Relaxed structures from a DFT study of In on Si's site at the C core of the basal 90° Shockley partial in SiC (P63mc)

They can include metastable forms and reference structures, such as a clean host or a free molecule. Learned potentials proposed many of the starting structures, and made any amorphous part.

The defect in the dipole's cell (C448InSi447, charge +1), relaxed in r2SCAN:
896
Lattice="19.5527 -20.1928 -1.5565 17.7566 20.1928 1.5522 0 0 12.3107" pbc="T T T"
C 8.889 -5.505 -0.064
C 17.569 -17.964 -0.013
Si 19.363 -17.34 -0.008
C 19.449 -15.448 -0.01
Si 15.939 -14.791 -0.011
Si 21.24 -14.823 -0.012
C 15.969 -12.904 -0.012
C 21.281 -12.921 -0.013
Si 14.207 -12.272 -0.012
Si 19.511 -12.287 -0.012
Si 24.85 -12.31 -0.02
C 14.205 -10.401 -0.012
C 19.52 -10.395 -0.011
C 24.863 -10.397 -0.014
Si 12.43 -9.789 -0.014
Si 17.743 -9.765 -0.011
Si 23.083 -9.757 -0.012
Si 28.433 -9.759 -0.016
C 12.413 -7.917 -0.019
C 17.722 -7.874 -0.01
C 23.076 -7.845 -0.009
C 28.441 -7.828 -0.009
Si 8.883 -7.353 -0.036
Si 14.172 -7.283 -0.012
Si 19.491 -7.242 -0.009
Si 24.857 -7.201 -0.008
Si 30.234 -7.207 -0.016
C 14.133 -5.408 -0.008
C 19.44 -5.352 -0.007
C 24.83 -5.286 -0.003
C 30.259 -5.287 -0.02
Si 10.644 -4.888 -0.02
Si 5.404 -4.816 -0.02
Si 15.879 -4.753 -0.006
Si 21.203 -4.709 -0.008
Si 32.08 -4.692 -0.011
Si 26.619 -4.625 0.029
C 10.652 -3.058 -0.01
C 5.48 -2.934 -0.016
C 15.784 -2.864 0.003
C 21.093 -2.812 -0.01
C 32.158 -2.783 -0.016
Si 14 -2.266 0.006
Si 3.781 -2.241 0.011
Si 19.272 -2.2 -0.004
Si 24.651 -2.125 0.012
Si 30.374 -2.115 -0.028
C 13.813 -0.387 0.034
C 19.07 -0.314 0
C 35.996 -0.304 -0.004
C 26.568 -2.685 0.086
C 4.035 -0.35 0.072
Si 5.908 0.238 0.121
Si 12.03 0.204 0.107
C 11.84 2.051 0.171
Si 27.187 0.547 0.351
Si 9.406 0.202 1.195
C 8.07 -3.028 1.36
Si 25.071 0.538 1.42
C 8.969 2.095 1.401
C 20.217 -17.979 1.534
Si 22.027 -17.361 1.538
C 22.112 -15.465 1.529
C 16.802 -15.431 1.527
Si 18.582 -14.806 1.527
Si 23.915 -14.85 1.521
C 13.326 -12.882 1.528
C 18.621 -12.911 1.526
C 23.949 -12.938 1.521
Si 16.856 -12.279 1.526
Si 22.176 -12.295 1.525
C 11.549 -10.41 1.526
C 16.859 -10.398 1.527
C 22.189 -10.394 1.527
C 27.539 -10.407 1.522
Si 9.773 -9.806 1.523
Si 15.085 -9.775 1.527
Si 20.408 -9.762 1.528
Si 25.76 -9.757 1.524
C 9.765 -7.943 1.511
C 15.064 -7.894 1.526
C 20.392 -7.862 1.53
C 25.762 -7.832 1.529
Si 11.53 -7.325 1.525
Si 16.826 -7.258 1.529
Si 22.167 -7.228 1.53
Si 27.548 -7.192 1.534
C 6.255 -5.458 1.516
C 11.509 -5.466 1.529
C 16.776 -5.373 1.533
C 22.121 -5.331 1.532
C 27.556 -5.268 1.545
Si 8.028 -4.877 1.456
Si 13.243 -4.791 1.531
Si 18.53 -4.728 1.533
Si 23.893 -4.68 1.534
Si 29.382 -4.661 1.532
C 2.88 -2.872 1.542
C 13.17 -2.902 1.543
C 18.421 -2.835 1.536
C 23.782 -2.782 1.535
C 29.451 -2.759 1.533
Si 6.368 -2.36 1.524
Si 11.393 -2.324 1.531
Si 16.618 -2.22 1.543
Si 21.944 -2.179 1.533
Si 33.112 -2.177 1.528
C 21.707 -0.294 1.531
C 33.345 -0.281 1.506
Si 19.903 0.329 1.541
Si 35.155 0.339 1.528
Si 29.928 0.404 1.517
C 19.738 2.22 1.544
Si 10.763 2.757 1.538
Si 21.476 2.869 1.541
Si 31.858 2.9 1.543
C 5.24 4.698 1.536
C 10.692 4.663 1.527
C 16.081 4.715 1.545
C 21.403 4.751 1.545
C 31.919 4.782 1.543
Si 7.052 5.308 1.505
Si 12.474 5.318 1.536
Si 17.846 5.359 1.544
Si 28.428 5.463 1.547
C 7.073 7.232 1.527
C 12.445 7.233 1.539
C 17.804 7.253 1.544
C 23.122 7.284 1.547
C 28.427 7.324 1.542
Si 10.654 7.867 1.542
Si 16.017 7.872 1.544
Si 21.344 7.89 1.544
Si 26.653 7.92 1.547
C 10.66 9.783 1.545
C 16.009 9.767 1.545
C 21.33 9.766 1.542
C 26.645 9.777 1.538
Si 14.231 10.407 1.546
Si 19.558 10.397 1.544
Si 24.868 10.385 1.54
C 14.252 12.314 1.548
C 19.571 12.287 1.544
C 24.866 12.25 1.535
Si 16.04 12.931 1.547
Si 21.346 12.898 1.542
C 16.093 14.826 1.549
C 21.385 14.778 1.543
Si 17.889 15.449 1.549
Si 27.658 -2.104 1.6
C 11.15 -0.446 1.604
C 1.331 -0.318 1.552
C 16.412 -0.335 1.563
Si 3.139 0.302 1.569
Si 14.593 0.283 1.59
C 3.33 2.194 1.556
C 14.437 2.177 1.574
C 30.082 2.291 1.556
C 24.92 2.383 1.552
Si 5.155 2.796 1.552
Si 16.186 2.825 1.557
Si 26.667 3 1.597
C 26.668 4.848 1.571
Si 23.15 5.408 1.55
C 17.997 17.346 1.555
Si 16.25 17.993 1.553
C 28.154 -0.242 1.715
C 6.737 -0.524 1.755
C 8.273 -0.527 2.467
Si 8.805 -2.358 2.904
Si 8.882 -7.341 3.045
C 8.876 -5.482 3.019
Si 24.686 -2.127 3.045
C 24.417 -0.24 3.003
C 30.794 -0.25 3.017
Si 7.938 2.72 2.967
C 7.953 4.643 3.024
C 17.563 -17.963 3.065
Si 19.356 -17.338 3.068
C 19.446 -15.447 3.066
Si 15.949 -14.779 3.067
Si 21.236 -14.82 3.065
C 15.975 -12.897 3.067
C 21.278 -12.919 3.064
Si 14.209 -12.274 3.068
Si 19.509 -12.287 3.066
Si 24.853 -12.312 3.057
C 14.207 -10.404 3.066
C 19.519 -10.395 3.067
C 24.866 -10.399 3.063
Si 12.433 -9.793 3.064
Si 17.742 -9.766 3.067
Si 23.084 -9.758 3.066
Si 28.433 -9.762 3.064
C 12.419 -7.927 3.059
C 17.721 -7.875 3.068
C 23.077 -7.845 3.068
C 28.442 -7.83 3.073
Si 14.174 -7.284 3.064
Si 19.49 -7.243 3.069
Si 24.858 -7.203 3.068
Si 30.235 -7.207 3.075
C 14.135 -5.409 3.065
C 19.438 -5.353 3.072
C 24.833 -5.29 3.069
C 30.26 -5.287 3.083
Si 5.407 -4.818 3.064
Si 10.616 -4.837 3.051
Si 15.876 -4.748 3.071
Si 21.202 -4.711 3.071
Si 32.085 -4.698 3.074
Si 26.621 -4.627 3.074
C 5.491 -2.941 3.072
C 10.572 -2.947 3.06
C 15.775 -2.855 3.079
C 21.088 -2.816 3.072
C 32.175 -2.799 3.079
C 26.574 -2.689 3.075
Si 13.982 -2.251 3.086
Si 3.78 -2.248 3.08
Si 19.27 -2.202 3.076
Si 30.404 -2.121 3.07
C 3.964 -0.35 3.109
C 13.708 -0.368 3.142
C 19.064 -0.317 3.076
C 35.99 -0.302 3.076
Si 5.761 0.24 3.144
Si 0.496 0.322 3.094
Si 17.262 0.311 3.09
Si 22.556 0.363 3.051
Si 32.556 0.369 3.056
C 6.059 2.131 3.066
C 11.672 2.112 3.112
C 17.096 2.203 3.091
C 22.364 2.247 3.081
C 32.702 2.258 3.077
C 27.528 2.376 3.144
Si 13.467 2.781 3.094
Si 18.842 2.846 3.084
Si 24.075 2.935 3.102
Si 34.481 2.875 3.077
Si 29.279 3.004 3.089
C 13.383 4.68 3.081
C 18.751 4.731 3.082
C 24.036 4.802 3.099
C 29.3 4.851 3.082
Si 9.759 5.281 3.062
Si 15.163 5.335 3.083
Si 20.506 5.377 3.083
Si 31.071 5.44 3.081
Si 25.785 5.45 3.105
C 9.758 7.211 3.076
C 15.125 7.239 3.082
C 20.468 7.264 3.083
C 25.773 7.312 3.09
Si 7.977 7.862 3.069
Si 13.334 7.861 3.081
Si 18.686 7.88 3.083
Si 23.996 7.907 3.085
Si 29.312 7.923 3.082
C 13.334 9.77 3.084
C 18.674 9.766 3.083
C 23.985 9.77 3.079
Si 11.555 10.422 3.083
Si 16.9 10.4 3.083
Si 22.212 10.392 3.081
C 11.569 12.348 3.086
C 16.918 12.299 3.085
C 22.217 12.27 3.08
Si 18.699 12.918 3.084
Si 23.99 12.868 3.074
Si 13.367 12.952 3.085
C 18.75 14.808 3.087
C 13.409 14.854 3.086
Si 20.536 15.426 3.085
Si 15.22 15.467 3.087
C 15.321 17.367 3.089
Si 18.904 17.978 3.095
Si 11.824 0.211 3.192
Si 27.863 0.571 3.426
Si 8.336 0.212 4.292
C 8.054 -3.008 4.494
Si 29.982 0.544 4.49
C 8.79 2.081 4.503
C 20.214 -17.978 4.603
Si 22.021 -17.358 4.604
C 22.111 -15.463 4.601
C 16.8 -15.433 4.606
Si 18.581 -14.807 4.606
Si 23.914 -14.847 4.594
C 13.323 -12.888 4.607
C 18.62 -12.912 4.606
C 23.949 -12.936 4.595
Si 16.856 -12.279 4.606
Si 22.176 -12.295 4.601
C 11.55 -10.41 4.603
C 16.859 -10.397 4.607
C 22.189 -10.394 4.604
C 27.538 -10.408 4.599
Si 9.774 -9.807 4.598
Si 15.085 -9.774 4.605
Si 20.409 -9.761 4.605
Si 25.76 -9.756 4.603
C 9.766 -7.946 4.583
C 15.063 -7.891 4.604
C 20.394 -7.86 4.607
C 25.76 -7.83 4.608
Si 11.529 -7.324 4.589
Si 16.825 -7.257 4.607
Si 22.17 -7.225 4.607
Si 27.544 -7.183 4.612
C 6.255 -5.463 4.596
C 11.509 -5.462 4.582
C 16.774 -5.372 4.61
C 22.128 -5.326 4.609
C 27.534 -5.244 4.624
Si 8.019 -4.869 4.555
Si 13.249 -4.801 4.604
Si 18.528 -4.728 4.611
Si 23.905 -4.673 4.607
Si 29.338 -4.612 4.609
C 2.885 -2.866 4.62
C 13.184 -2.921 4.614
C 18.417 -2.835 4.614
C 23.816 -2.766 4.6
C 29.334 -2.632 4.605
Si 11.414 -2.372 4.627
Si 6.372 -2.3 4.607
Si 16.616 -2.219 4.618
Si 21.956 -2.177 4.605
Si 33.123 -2.177 4.609
C 1.349 -0.317 4.641
C 16.417 -0.332 4.626
C 21.713 -0.294 4.585
C 33.348 -0.282 4.606
Si 14.604 0.284 4.643
Si 19.904 0.329 4.606
Si 35.153 0.34 4.616
Si 25.12 0.394 4.594
C 3.356 2.189 4.633
C 14.412 2.178 4.627
C 19.739 2.22 4.619
C 24.964 2.286 4.631
C 30.135 2.388 4.621
Si 10.675 2.687 4.603
Si 5.195 2.782 4.626
Si 16.175 2.825 4.624
Si 21.473 2.869 4.618
Si 31.891 2.941 4.618
C 10.655 4.619 4.611
C 5.251 4.688 4.614
C 16.08 4.714 4.621
C 21.402 4.752 4.622
C 26.666 4.835 4.647
C 31.937 4.809 4.619
Si 7.061 5.294 4.587
Si 12.456 5.294 4.617
Si 17.847 5.358 4.621
Si 23.145 5.42 4.627
Si 28.428 5.453 4.63
C 7.078 7.223 4.604
C 12.438 7.216 4.618
C 17.804 7.252 4.621
C 23.119 7.291 4.624
C 28.428 7.317 4.623
Si 10.653 7.854 4.615
Si 16.016 7.871 4.621
Si 21.342 7.893 4.622
Si 26.653 7.918 4.625
C 10.659 9.775 4.619
C 16.009 9.767 4.621
C 21.329 9.768 4.62
C 26.644 9.775 4.615
Si 14.231 10.405 4.621
Si 19.558 10.398 4.621
Si 24.869 10.386 4.617
C 14.251 12.314 4.623
C 19.571 12.287 4.622
C 24.867 12.254 4.612
Si 16.04 12.931 4.623
Si 21.346 12.898 4.62
C 16.092 14.827 4.625
C 21.386 14.778 4.621
Si 17.889 15.451 4.626
C 17.996 17.35 4.633
Si 16.247 17.994 4.63
Si 27.387 -2.076 4.667
C 6.589 -0.404 4.686
Si 3.172 0.298 4.666
Si 26.669 2.981 4.671
C 11.025 -0.542 4.838
C 26.899 -0.235 4.778
C 9.481 -0.558 5.513
Si 8.972 -2.389 5.969
C 17.569 -17.964 6.141
Si 19.363 -17.34 6.145
C 19.449 -15.448 6.144
Si 15.939 -14.791 6.144
Si 21.24 -14.823 6.143
C 15.969 -12.904 6.144
C 21.281 -12.92 6.142
Si 14.207 -12.272 6.144
Si 19.511 -12.287 6.143
Si 24.85 -12.31 6.134
C 14.205 -10.401 6.143
C 19.52 -10.395 6.144
C 24.863 -10.397 6.141
Si 12.43 -9.789 6.142
Si 17.743 -9.765 6.144
Si 23.083 -9.757 6.143
Si 28.433 -9.759 6.139
C 12.412 -7.917 6.137
C 17.722 -7.873 6.145
C 23.076 -7.845 6.146
C 28.441 -7.828 6.146
Si 8.882 -7.354 6.12
Si 14.172 -7.283 6.143
Si 19.491 -7.242 6.146
Si 24.857 -7.201 6.147
Si 30.234 -7.207 6.138
C 8.888 -5.507 6.091
C 14.132 -5.408 6.147
C 19.439 -5.352 6.148
C 30.259 -5.287 6.134
Si 10.643 -4.893 6.136
Si 5.406 -4.814 6.133
Si 15.876 -4.75 6.15
Si 21.203 -4.709 6.147
Si 32.08 -4.692 6.144
C 10.65 -3.065 6.145
C 5.484 -2.928 6.134
C 21.093 -2.812 6.145
C 32.158 -2.783 6.139
Si 30.373 -2.115 6.127
C 24.262 -0.261 6.107
C 35.996 -0.303 6.15
C 30.638 -0.22 6.082
Si 22.501 0.357 6.135
Si 32.499 0.375 6.127
C 11.698 2.116 6.129
Si 7.946 2.723 6.093
C 7.955 4.646 6.126
Si 9.758 5.285 6.147
Si 7.976 7.862 6.146
C 24.83 -5.286 6.152
Si 26.619 -4.625 6.184
C 15.778 -2.858 6.157
C 26.568 -2.685 6.241
Si 13.991 -2.257 6.16
Si 3.784 -2.239 6.165
Si 19.272 -2.2 6.151
Si 24.652 -2.125 6.167
C 13.792 -0.369 6.185
C 4.045 -0.346 6.225
C 19.07 -0.314 6.154
Si 11.993 0.221 6.227
Si 0.489 0.324 6.166
Si 17.255 0.31 6.166
C 6.087 2.14 6.181
C 17.091 2.203 6.16
C 22.357 2.247 6.155
C 32.692 2.258 6.155
C 27.517 2.357 6.222
Si 13.478 2.795 6.156
Si 18.84 2.843 6.159
Si 24.072 2.938 6.153
Si 34.478 2.872 6.158
Si 29.271 2.957 6.176
C 13.387 4.688 6.158
C 18.75 4.73 6.16
C 24.034 4.803 6.159
C 29.294 4.823 6.168
Si 15.166 5.339 6.159
Si 20.506 5.376 6.161
Si 25.785 5.448 6.179
Si 31.065 5.43 6.16
C 9.758 7.214 6.151
C 15.127 7.241 6.159
C 20.468 7.263 6.16
C 25.772 7.311 6.166
Si 13.335 7.86 6.157
Si 18.686 7.88 6.16
Si 23.996 7.906 6.163
Si 29.312 7.924 6.159
C 13.335 9.768 6.158
C 18.674 9.766 6.16
C 23.985 9.77 6.157
Si 11.557 10.418 6.157
Si 16.9 10.4 6.16
Si 22.212 10.391 6.158
C 11.575 12.337 6.162
C 16.918 12.299 6.162
C 22.217 12.27 6.158
Si 13.369 12.949 6.163
Si 18.699 12.919 6.161
Si 23.99 12.866 6.152
C 18.75 14.81 6.164
C 13.415 14.851 6.167
Si 20.537 15.43 6.163
Si 15.223 15.466 6.166
C 15.327 17.365 6.169
Si 18.907 17.98 6.174
Si 5.925 0.243 6.276
Si 27.187 0.547 6.506
Si 9.399 0.199 7.366
C 8.066 -3.032 7.515
Si 8.027 -4.879 7.611
Si 25.071 0.538 7.576
C 8.961 2.092 7.575
C 20.217 -17.981 7.687
Si 22.026 -17.362 7.688
C 22.112 -15.466 7.683
C 16.802 -15.431 7.682
Si 23.915 -14.852 7.675
Si 18.583 -14.806 7.682
C 13.326 -12.882 7.683
C 18.621 -12.912 7.682
C 23.95 -12.938 7.676
Si 16.857 -12.28 7.682
Si 22.177 -12.296 7.68
C 11.549 -10.41 7.681
C 16.86 -10.398 7.682
C 22.189 -10.394 7.682
C 27.535 -10.397 7.677
Si 9.773 -9.806 7.679
Si 15.085 -9.775 7.682
Si 20.408 -9.762 7.683
Si 25.757 -9.752 7.68
C 9.765 -7.943 7.666
C 15.064 -7.894 7.681
C 20.392 -7.862 7.685
C 25.76 -7.829 7.685
Si 11.53 -7.325 7.682
Si 16.826 -7.258 7.684
Si 22.167 -7.228 7.685
Si 27.548 -7.191 7.689
C 6.254 -5.459 7.67
C 11.509 -5.465 7.686
C 16.776 -5.373 7.687
C 22.121 -5.331 7.687
C 27.556 -5.267 7.7
Si 13.243 -4.791 7.685
Si 18.53 -4.728 7.687
Si 23.893 -4.68 7.688
Si 29.383 -4.661 7.687
C 2.88 -2.873 7.694
C 13.17 -2.902 7.698
C 18.421 -2.834 7.69
C 23.782 -2.782 7.69
C 29.451 -2.759 7.688
Si 6.366 -2.362 7.679
Si 11.393 -2.325 7.68
Si 16.618 -2.22 7.697
Si 21.944 -2.179 7.688
Si 33.112 -2.177 7.683
C 11.152 -0.445 7.739
C 1.33 -0.318 7.704
C 16.41 -0.334 7.713
C 21.707 -0.294 7.686
C 33.345 -0.281 7.661
Si 3.137 0.302 7.718
Si 14.591 0.282 7.736
Si 19.903 0.329 7.696
Si 35.155 0.339 7.682
Si 29.928 0.404 7.673
C 3.324 2.194 7.696
C 14.428 2.177 7.691
C 19.738 2.22 7.698
C 30.082 2.291 7.711
C 24.92 2.383 7.708
Si 5.147 2.797 7.685
Si 10.751 2.762 7.658
Si 16.183 2.825 7.697
Si 21.476 2.869 7.697
Si 31.859 2.9 7.698
C 5.238 4.698 7.686
C 10.689 4.665 7.691
C 16.08 4.715 7.698
C 21.403 4.751 7.701
C 26.668 4.848 7.727
C 31.919 4.782 7.698
Si 7.051 5.308 7.665
Si 12.473 5.319 7.699
Si 17.846 5.359 7.698
Si 23.15 5.408 7.706
Si 28.428 5.463 7.703
C 7.072 7.233 7.68
C 12.444 7.233 7.699
C 17.804 7.253 7.698
C 23.122 7.284 7.702
C 28.427 7.324 7.698
Si 10.653 7.867 7.689
Si 16.017 7.872 7.698
Si 21.344 7.89 7.699
Si 26.653 7.92 7.703
C 10.66 9.784 7.693
C 16.009 9.767 7.698
C 21.33 9.766 7.698
C 26.645 9.777 7.693
Si 14.231 10.407 7.697
Si 19.559 10.397 7.699
Si 24.868 10.384 7.695
C 24.865 12.249 7.69
C 14.252 12.314 7.7
C 19.571 12.287 7.7
Si 16.04 12.931 7.701
Si 21.346 12.899 7.697
C 16.093 14.826 7.704
C 21.386 14.78 7.697
Si 17.889 15.45 7.704
C 17.997 17.347 7.709
Si 16.25 17.993 7.707
Si 27.658 -2.104 7.755
Si 26.667 3 7.753
C 6.731 -0.527 7.91
C 28.154 -0.242 7.87
C 8.261 -0.536 8.628
Si 8.8 -2.36 9.059
C 11.803 2.044 9.068
Si 7.864 2.71 9.118
C 17.565 -17.964 9.221
Si 19.36 -17.34 9.224
C 19.447 -15.448 9.222
Si 15.949 -14.779 9.222
Si 21.238 -14.822 9.221
C 15.976 -12.897 9.222
C 21.279 -12.92 9.219
Si 14.209 -12.274 9.223
Si 19.51 -12.287 9.221
Si 24.854 -12.312 9.213
C 14.207 -10.404 9.222
C 19.519 -10.396 9.222
C 24.864 -10.397 9.219
Si 12.433 -9.793 9.22
Si 17.742 -9.767 9.222
Si 23.083 -9.757 9.221
Si 28.432 -9.757 9.219
C 12.419 -7.927 9.215
C 17.721 -7.875 9.223
C 23.076 -7.845 9.223
C 28.441 -7.826 9.229
Si 8.882 -7.34 9.201
Si 14.175 -7.284 9.219
Si 19.49 -7.243 9.224
Si 24.857 -7.201 9.224
Si 30.234 -7.207 9.23
C 8.877 -5.481 9.175
C 14.136 -5.409 9.22
C 19.438 -5.353 9.226
C 24.832 -5.288 9.224
C 30.26 -5.287 9.239
Si 5.404 -4.822 9.218
Si 10.616 -4.833 9.207
Si 15.878 -4.751 9.227
Si 21.202 -4.711 9.226
Si 32.086 -4.699 9.23
Si 26.621 -4.627 9.229
C 5.485 -2.948 9.224
C 10.572 -2.938 9.215
C 15.781 -2.86 9.234
C 21.088 -2.816 9.227
C 32.175 -2.799 9.234
C 26.574 -2.689 9.23
Si 3.775 -2.252 9.233
Si 13.991 -2.259 9.241
Si 19.27 -2.202 9.231
Si 24.685 -2.127 9.2
Si 30.405 -2.121 9.226
C 19.063 -0.316 9.23
C 35.99 -0.302 9.231
C 24.416 -0.24 9.159
C 30.795 -0.25 9.173
Si 0.495 0.321 9.248
Si 17.26 0.31 9.243
Si 22.555 0.363 9.207
Si 32.557 0.369 9.211
C 6.002 2.129 9.198
C 17.088 2.203 9.239
C 22.363 2.247 9.237
C 32.703 2.258 9.232
Si 13.496 2.787 9.229
Si 18.837 2.845 9.236
Si 34.482 2.875 9.232
Si 29.279 3.004 9.245
C 7.948 4.644 9.182
C 13.386 4.687 9.239
C 18.75 4.731 9.237
C 29.3 4.851 9.237
Si 9.754 5.322 9.221
Si 15.164 5.339 9.239
Si 20.506 5.377 9.238
Si 31.071 5.44 9.237
C 9.747 7.245 9.214
C 15.129 7.243 9.237
C 20.468 7.264 9.238
C 25.772 7.312 9.245
Si 7.972 7.876 9.221
Si 13.34 7.874 9.237
Si 18.686 7.88 9.237
Si 23.996 7.907 9.241
Si 29.312 7.923 9.237
C 13.336 9.779 9.235
C 18.674 9.766 9.237
C 23.984 9.77 9.235
Si 11.554 10.423 9.236
Si 16.899 10.401 9.238
Si 22.211 10.392 9.236
C 11.568 12.349 9.24
C 16.918 12.299 9.239
C 22.216 12.27 9.235
Si 18.699 12.918 9.239
Si 23.989 12.868 9.228
Si 13.367 12.952 9.239
C 18.75 14.808 9.241
C 13.409 14.854 9.241
Si 20.535 15.426 9.239
Si 15.22 15.467 9.242
C 15.321 17.367 9.244
Si 18.904 17.978 9.248
C 3.95 -0.355 9.261
C 13.73 -0.384 9.292
Si 5.74 0.235 9.294
Si 11.869 0.195 9.314
C 27.528 2.376 9.3
Si 24.074 2.935 9.257
C 24.036 4.802 9.255
Si 25.785 5.45 9.26
Si 27.863 0.571 9.583
Si 8.278 0.186 10.452
Si 29.982 0.544 10.645
C 9.766 -7.945 10.739
Si 11.529 -7.323 10.745
C 11.508 -5.46 10.738
Si 8.018 -4.868 10.711
C 8.049 -3.008 10.651
C 21.711 -0.294 10.74
C 8.53 2.009 10.655
Si 7.059 5.295 10.743
C 20.216 -17.979 10.763
Si 22.024 -17.359 10.767
C 22.112 -15.464 10.758
C 16.801 -15.433 10.761
Si 23.915 -14.85 10.751
Si 18.582 -14.808 10.762
C 13.323 -12.888 10.762
C 18.621 -12.912 10.761
C 23.95 -12.938 10.752
Si 16.857 -12.279 10.762
Si 22.177 -12.296 10.757
C 11.55 -10.41 10.758
C 16.859 -10.397 10.762
C 22.189 -10.394 10.76
C 27.534 -10.399 10.755
Si 9.774 -9.806 10.753
Si 15.085 -9.774 10.76
Si 20.409 -9.762 10.761
Si 25.757 -9.752 10.758
C 15.064 -7.892 10.76
C 20.393 -7.86 10.763
C 25.759 -7.827 10.763
Si 16.826 -7.258 10.762
Si 22.17 -7.225 10.763
Si 27.543 -7.182 10.768
C 6.254 -5.464 10.752
C 16.776 -5.374 10.765
C 22.128 -5.325 10.764
C 27.534 -5.244 10.779
Si 13.249 -4.801 10.759
Si 18.529 -4.729 10.766
Si 23.904 -4.673 10.763
Si 29.338 -4.611 10.764
C 2.882 -2.868 10.776
C 13.187 -2.922 10.77
C 18.42 -2.836 10.769
C 23.816 -2.766 10.756
C 29.334 -2.632 10.761
Si 11.419 -2.363 10.783
Si 6.358 -2.312 10.763
Si 16.619 -2.221 10.774
Si 21.956 -2.177 10.76
Si 33.123 -2.177 10.765
Si 27.387 -2.076 10.822
C 6.551 -0.431 10.841
C 1.344 -0.319 10.796
C 16.423 -0.335 10.781
C 33.349 -0.282 10.762
Si 3.165 0.296 10.821
Si 14.611 0.279 10.799
Si 19.902 0.329 10.761
Si 35.154 0.339 10.772
Si 25.12 0.394 10.75
C 3.344 2.186 10.789
C 14.419 2.173 10.782
C 19.734 2.22 10.774
C 24.963 2.286 10.786
C 30.136 2.388 10.777
In 10.595 2.653 10.786
Si 5.176 2.78 10.779
Si 16.178 2.825 10.779
Si 21.47 2.869 10.773
Si 31.892 2.941 10.774
Si 26.669 2.981 10.826
C 5.247 4.687 10.77
C 16.082 4.715 10.776
C 10.661 4.834 10.763
C 21.401 4.752 10.777
C 26.666 4.835 10.802
C 31.938 4.809 10.774
Si 12.458 5.335 10.773
Si 17.847 5.359 10.776
Si 23.144 5.42 10.782
Si 28.428 5.453 10.785
C 7.079 7.228 10.759
C 12.456 7.251 10.774
C 17.805 7.253 10.776
C 23.119 7.291 10.779
C 28.427 7.317 10.778
Si 10.653 7.859 10.77
Si 16.018 7.873 10.776
Si 21.342 7.893 10.777
Si 26.653 7.918 10.781
C 10.658 9.782 10.774
C 16.009 9.769 10.776
C 21.329 9.768 10.775
C 26.644 9.775 10.771
Si 14.231 10.409 10.776
Si 19.557 10.397 10.776
Si 24.869 10.386 10.772
C 14.251 12.316 10.778
C 19.57 12.287 10.777
C 24.867 12.255 10.767
Si 16.04 12.931 10.778
Si 21.345 12.897 10.775
C 16.092 14.827 10.78
C 21.384 14.776 10.776
Si 17.889 15.45 10.781
C 17.996 17.349 10.787
Si 16.247 17.994 10.785
C 26.898 -0.235 10.934
C 11.04 -0.524 11
C 9.484 -0.549 11.657
Si 8.973 -2.384 12.121
C 30.639 -0.22 12.237
C 24.261 -0.261 12.262
Si 0.489 0.323 12.324
Si 17.254 0.31 12.324
Si 22.5 0.357 12.29
Si 32.499 0.375 12.282
C 17.086 2.203 12.321
C 22.356 2.247 12.309
C 32.693 2.258 12.311
Si 7.889 2.712 12.25
Si 13.515 2.796 12.339
Si 18.837 2.843 12.316
Si 24.071 2.938 12.308
Si 34.479 2.872 12.313
Si 29.271 2.957 12.331
C 7.953 4.645 12.279
C 13.392 4.693 12.311
C 18.75 4.73 12.316
C 24.034 4.803 12.315
C 29.294 4.823 12.323
Si 9.755 5.325 12.3
Si 15.167 5.342 12.314
Si 20.506 5.376 12.316
Si 25.785 5.448 12.334
Si 31.065 5.43 12.315
C 9.748 7.247 12.324
C 15.131 7.245 12.315
C 20.468 7.263 12.316
C 25.772 7.311 12.322
Si 7.972 7.875 12.305
Si 13.341 7.873 12.312
Si 18.686 7.88 12.316
Si 23.996 7.906 12.318
Si 29.312 7.924 12.314
C 13.338 9.777 12.317
C 18.674 9.766 12.316
C 23.985 9.77 12.312
Si 11.556 10.418 12.314
Si 16.899 10.4 12.316
Si 22.211 10.391 12.314
C 11.574 12.337 12.318
C 16.917 12.3 12.318
C 22.216 12.269 12.313
Si 13.369 12.949 12.32
Si 18.699 12.918 12.317
Si 23.99 12.866 12.308
C 18.749 14.809 12.319
C 13.415 14.851 12.322
Si 20.536 15.428 12.318
Si 15.223 15.466 12.321
C 15.328 17.365 12.324
Si 18.906 17.978 12.33
C 6.046 2.137 12.354
C 27.517 2.357 12.377
